Relaxed crystal structures

Ba4GaO (P21/m), relaxed in r2SCAN:
{"group": "P2_1/m", "cell": {"a": 5.935, "b": 10.854, "c": 7.672, "beta": 91.59}, "sites": [["Ba", "2e", 0.2367, 0.25, 0.2935], ["Ba", "2e", 0.7574, 0.25, 0.6163], ["Ba", "4f", 0.2554, 0.0633, 0.8138], ["Ga", "2e", 0.7321, 0.25, 0.0404], ["O", "2e", 0.1909, 0.25, 0.6172]]}

PuCu4Ga (Cmmm), relaxed in r2SCAN:
{"group": "Cmmm", "cell": {"a": 5.119, "b": 8.831, "c": 4.068}, "sites": [["Pu", "2a", 0, 0, 0], ["Cu", "4f", 0.25, 0.25, 0.5], ["Cu", "4i", 0, 0.3297, 0], ["Ga", "2c", 0.5, 0, 0.5]]}

Mn4FeGa (C2/m), relaxed in PBEsol:
{"group": "C2/m", "cell": {"a": 8.556, "b": 3.14, "c": 5.299, "beta": 107.98}, "sites": [["Mn", "4i", 0.3253, 0, 0.1539], ["Mn", "4i", 0.326, 0, 0.669], ["Fe", "2a", 0, 0, 0], ["Ga", "2c", 0, 0, 0.5]]}

Mn4FeGa (C2/m), no spin, relaxed in r2SCAN:
{"group": "C2/m", "cell": {"a": 4.334, "b": 7.412, "c": 4.334, "beta": 110.63}, "sites": [["Ga", "2b", 0, 0.5, 0], ["Mn", "4g", 0, 0.1646, 0], ["Fe", "2c", 0, 0, 0.5], ["Mn", "4h", 0, 0.3224, 0.5]]}
